Relaxed surfaces of Ge3Te2Se (P3m1)

Miller indices refer to the conventional cell with roughly a = 4.1 Å, c = 10.7 Å. A slab's termination, or an adsorbate's site, needn't be the most stable one. Unless it was free, the lattice is the bulk crystal's, which may come from another functional.

A (10-12) slab (15 Ge, 5 Se and 10 Te atoms), relaxed in r2SCAN+rVV10 with the first 6 atoms held:
30
Lattice="4.0929 0 0 0 12.7491 0 0 0 26.3355" pbc="T T F"
Ge 2.046 10.889 13.022
Ge 2.046 2.484 13.086
Te 0 0.584 13.236
Ge 2.046 6.853 13.165
Te 0 4.949 13.313
Se 0 9.193 13.309
Te 0 4.879 7.351
Te 0 9.242 7.408
Se 0 0.7 7.499
Ge 2.046 2.297 7.458
Ge 2.046 6.701 7.472
Ge 2.046 11.078 7.593
Ge 0 0.327 10.144
Te 2.046 2.735 10.215
Ge 0 4.656 10.228
Ge 0 9.004 10.231
Se 2.046 11.357 10.179
Te 2.046 7.081 10.257
Te 2.046 11.277 16.108
Te 2.046 2.872 16.193
Se 2.046 7.116 16.191
Ge 0 8.826 16.239
Ge 0 0.445 16.299
Ge 0 4.787 16.34
Ge 2.046 6.714 18.76
Se 0 5.087 18.91
Ge 2.046 10.996 18.867
Ge 2.046 2.62 18.955
Te 0 0.773 19.126
Te 0 9.166 19.078

A (11-20) slab (18 Ge, 6 Se and 12 Te atoms), relaxed in r2SCAN+rVV10 with the first 12 atoms held:
36
Lattice="7.089 0 0 0 10.5965 0 0 0 24.4922" pbc="T T F"
Ge 3.545 0.02 11.223
Se 1.182 2.045 11.223
Ge 5.908 3.294 11.223
Te 3.545 5.445 11.223
Ge 1.182 6.941 11.223
Te 5.908 9.117 11.223
Ge 0 0.02 13.269
Se 4.726 2.045 13.269
Ge 2.363 3.294 13.269
Te 0 5.445 13.269
Ge 4.726 6.941 13.269
Te 2.363 9.117 13.269
Te 3.535 5.477 7.003
Te 5.887 9.145 7.033
Ge 1.394 7.053 7.217
Ge 3.75 0.151 7.27
Se 1.12 2.049 7.27
Ge 6.145 3.349 7.301
Ge 4.767 7.106 8.837
Ge 2.426 3.483 8.919
Ge 0.016 0.083 8.983
Se 4.685 1.978 8.988
Te 7.082 5.475 9.018
Te 2.343 9.089 9.036
Ge 3.56 0.083 15.51
Se 1.14 1.978 15.504
Te 3.537 5.475 15.474
Te 5.887 9.089 15.456
Ge 5.971 3.483 15.573
Ge 1.223 7.106 15.655
Ge 0.205 0.151 17.222
Se 4.664 2.049 17.222
Ge 2.601 3.349 17.192
Ge 4.939 7.053 17.276
Te 7.08 5.477 17.489
Te 2.343 9.145 17.459

A (10-12) slab (30 Ge, 10 Se and 20 Te atoms), relaxed in r2SCAN+rVV10 with the first 24 atoms held:
60
Lattice="8.1857 0 0 0 12.7491 0 0 0 28.9902" pbc="T T F"
Ge 2.046 10.889 13.022
Ge 6.139 10.889 13.022
Ge 2.046 2.484 13.086
Ge 6.139 2.484 13.086
Te 0 0.584 13.236
Te 4.093 0.584 13.236
Ge 2.046 6.853 13.165
Ge 6.139 6.853 13.165
Te 0 4.949 13.313
Te 4.093 4.949 13.313
Se 0 9.193 13.309
Se 4.093 9.193 13.309
Ge 0 0.513 16.032
Ge 4.093 0.513 16.032
Ge 0 8.918 15.968
Ge 4.093 8.918 15.968
Ge 0 4.882 16.111
Ge 4.093 4.882 16.111
Te 2.046 11.362 16.182
Te 6.139 11.362 16.182
Te 2.046 2.979 16.259
Te 6.139 2.979 16.259
Se 2.046 7.222 16.255
Se 6.139 7.222 16.255
Te 4.136 4.705 7.407
Te 8.146 4.708 7.398
Te 0.001 9.095 7.392
Te 4.096 9.091 7.383
Se 0.103 0.478 7.535
Se 4 0.483 7.533
Ge 2.047 2.038 7.529
Ge 2.045 6.496 7.494
Ge 6.142 6.612 7.524
Ge 6.139 10.905 7.611
Ge 2.042 11.153 7.603
Ge 0.005 0.243 10
Ge 4.093 0.246 9.99
Ge 4.149 4.531 10.141
Ge 8.132 4.538 10.145
Ge 0.031 8.921 10.102
Ge 4.065 8.92 10.088
Se 2.052 11.229 10.212
Se 6.139 11.25 10.203
Te 6.144 2.604 10.313
Te 2.045 2.651 10.283
Te 2.047 6.957 10.267
Te 6.143 6.988 10.295
Ge 2.25 6.976 18.821
Ge 5.944 6.972 18.816
Se 8.182 5.446 18.871
Ge 2.007 11.126 18.931
Ge 6.176 11.135 18.936
Ge 6.087 2.64 18.963
Ge 2.089 2.668 18.992
Se 4.095 5.244 18.969
Te 0.001 9.327 19.107
Te 0.009 0.803 19.159
Te 4.092 9.351 19.193
Te 4.094 0.887 19.364
Ge 8.121 3.574 20.391

A (10-13) slab (15 Ge, 5 Se and 10 Te atoms), relaxed in r2SCAN+rVV10 with the first 10 atoms held:
30
Lattice="4.0929 0 0 2.0464 15.0119 0 0 0 26.1695" pbc="T T F"
Te 2.046 5.598 11.305
Ge 4.093 7.494 11.534
Se 2.046 9.76 12.134
Ge 4.093 11.479 12.185
Te 2.046 13.834 12.875
Ge 2.046 0.715 13.1
Te 4.093 3.088 13.807
Ge 2.046 4.983 14.036
Se 4.093 7.249 14.636
Ge 2.046 8.968 14.687
Se 2.05 14.575 7.291
Ge 2.05 1.139 7.413
Te 4.096 4.012 7.842
Ge 2.052 5.764 8.491
Te 4.094 8.261 8.848
Ge 2.051 10.004 9.483
Se 4.093 12.283 9.664
Ge 2.052 13.92 9.811
Te 2.045 1.327 10.222
Ge 4.095 3.201 10.448
Te 4.089 11.336 15.372
Ge 2.047 13.198 15.77
Te 2.043 0.586 16.103
Ge 4.095 2.491 16.475
Se 2.043 4.764 16.757
Ge 4.092 6.38 17.044
Te 2.041 8.722 17.756
Ge 4.088 10.524 17.998
Te 2.042 13.137 18.729
Ge 4.089 14.953 18.828

A (0001) slab (3 Ge, 1 Se and 2 Te atoms), relaxed in r2SCAN+rVV10 with the first 2 atoms held:
6
Lattice="4.0929 0 0 -2.0464 3.5445 0 0 0 22.6811" pbc="T T F"
Se 2.046 1.182 10.655
Ge 0 2.363 11.904
Te 0 2.363 7.039
Ge 0 0 8.482
Te 0 0 14.178
Ge 2.046 1.182 15.657
